Relaxed crystal structures

KCaBe4As4 (Cmmm), relaxed in r2SCAN:
{"group": "Cmmm", "cell": {"a": 5.204, "b": 13.407, "c": 5.192}, "sites": [["K", "2a", 0, 0, 0], ["Ca", "2c", 0.5, 0, 0.5], ["Be", "8m", 0.25, 0.25, 0.2436], ["As", "4i", 0, 0.3551, 0], ["As", "4j", 0, 0.1481, 0.5]]}

CaAs3 (C2/m), relaxed in r2SCAN:
{"group": "C2/m", "cell": {"a": 9.095, "b": 7.627, "c": 5.838, "beta": 112.4}, "sites": [["Ca", "4i", 0.1627, 0, 0.3374], ["As", "4i", 0.5117, 0, 0.2178], ["As", "8j", 0.3601, 0.2663, 0.2034]]}

Ca2As (I4/mmm), relaxed in r2SCAN:
{"group": "I4/mmm", "cell": {"a": 4.556, "c": 15.781}, "sites": [["Ca", "4c", 0, 0.5, 0], ["Ca", "4e", 0, 0, 0.3211], ["As", "4e", 0, 0, 0.1344]]}

CaAs9 (R-3m), relaxed in r2SCAN:
{"group": "R-3m", "cell": {"a": 3.842, "c": 49.574}, "sites": [["Ca", "3a", 0, 0, 0], ["As", "6c", 0, 0, 0.7077], ["As", "6c", 0, 0, 0.4036], ["As", "6c", 0, 0, 0.1041], ["As", "6c", 0, 0, 0.8013], ["As", "3b", 0, 0, 0.5]]}

As (Pm-3m), relaxed in r2SCAN:
{"group": "Pm-3m", "cell": {"a": 2.706}, "sites": [["As", "1a", 0, 0, 0]]}

BeAs9 (P3m1), relaxed in r2SCAN:
{"group": "P3m1", "cell": {"a": 3.702, "c": 18.621}, "sites": [["Be", "1a", 0, 0, 0], ["As", "1b", "1/3", "2/3", 0.0188], ["As", "1c", "2/3", "1/3", 0.1498], ["As", "1a", 0, 0, 0.2212], ["As", "1b", "1/3", "2/3", 0.3591], ["As", "1c", "2/3", "1/3", 0.4295], ["As", "1a", 0, 0, 0.5807], ["As", "1b", "1/3", "2/3", 0.6513], ["As", "1c", "2/3", "1/3", 0.8075], ["As", "1a", 0, 0, 0.8774]]}

CaBeAs2 (I4/mmm), relaxed in r2SCAN:
{"group": "I4/mmm", "cell": {"a": 3.83, "c": 20.777}, "sites": [["Ca", "4e", 0, 0, 0.1126], ["Be", "4d", 0, 0.5, 0.25], ["As", "4c", 0, 0.5, 0], ["As", "4e", 0, 0, 0.3149]]}

K5As4 (C2/m), relaxed in r2SCAN:
{"group": "C2/m", "cell": {"a": 11.663, "b": 5.18, "c": 10.414, "beta": 112.79}, "sites": [["K", "2d", 0, 0.5, 0.5], ["K", "4i", 0.3932, 0, 0.1009], ["K", "4i", 0.7458, 0, 0.3305], ["As", "4i", 0.0962, 0, 0.1072], ["As", "4i", 0.0437, 0, 0.3103]]}

KAs8 (P-3m1), relaxed in r2SCAN:
{"group": "P-3m1", "cell": {"a": 3.898, "c": 16.336}, "sites": [["K", "1a", 0, 0, 0], ["As", "2d", "1/3", "2/3", 0.154], ["As", "2d", "2/3", "1/3", 0.2262], ["As", "2c", 0, 0, 0.3588], ["As", "2d", "1/3", "2/3", 0.4326]]}

KCa7 (Fm-3m), relaxed in r2SCAN:
{"group": "Fm-3m", "cell": {"a": 11.329}, "sites": [["K", "4a", 0, 0, 0], ["Ca", "4b", 0.5, 0.5, 0.5], ["Ca", "24d", 0, 0.25, 0.25]]}

Ca8As (P-3m1), relaxed in r2SCAN:
{"group": "P-3m1", "cell": {"a": 4.095, "c": 26.127}, "sites": [["As", "1a", 0, 0, 0], ["Ca", "2d", "1/3", "2/3", 0.0594], ["Ca", "2d", "2/3", "1/3", 0.1958], ["Ca", "2c", 0, 0, 0.3175], ["Ca", "2d", "1/3", "2/3", 0.4391]]}

KCa9 (R-3m), relaxed in r2SCAN:
{"group": "R-3m", "cell": {"a": 3.953, "c": 99.995}, "sites": [["K", "3a", 0, 0, 0], ["Ca", "6c", 0, 0, 0.7043], ["Ca", "6c", 0, 0, 0.4031], ["Ca", "6c", 0, 0, 0.1021], ["Ca", "6c", 0, 0, 0.8011], ["Ca", "3b", 0, 0, 0.5]]}
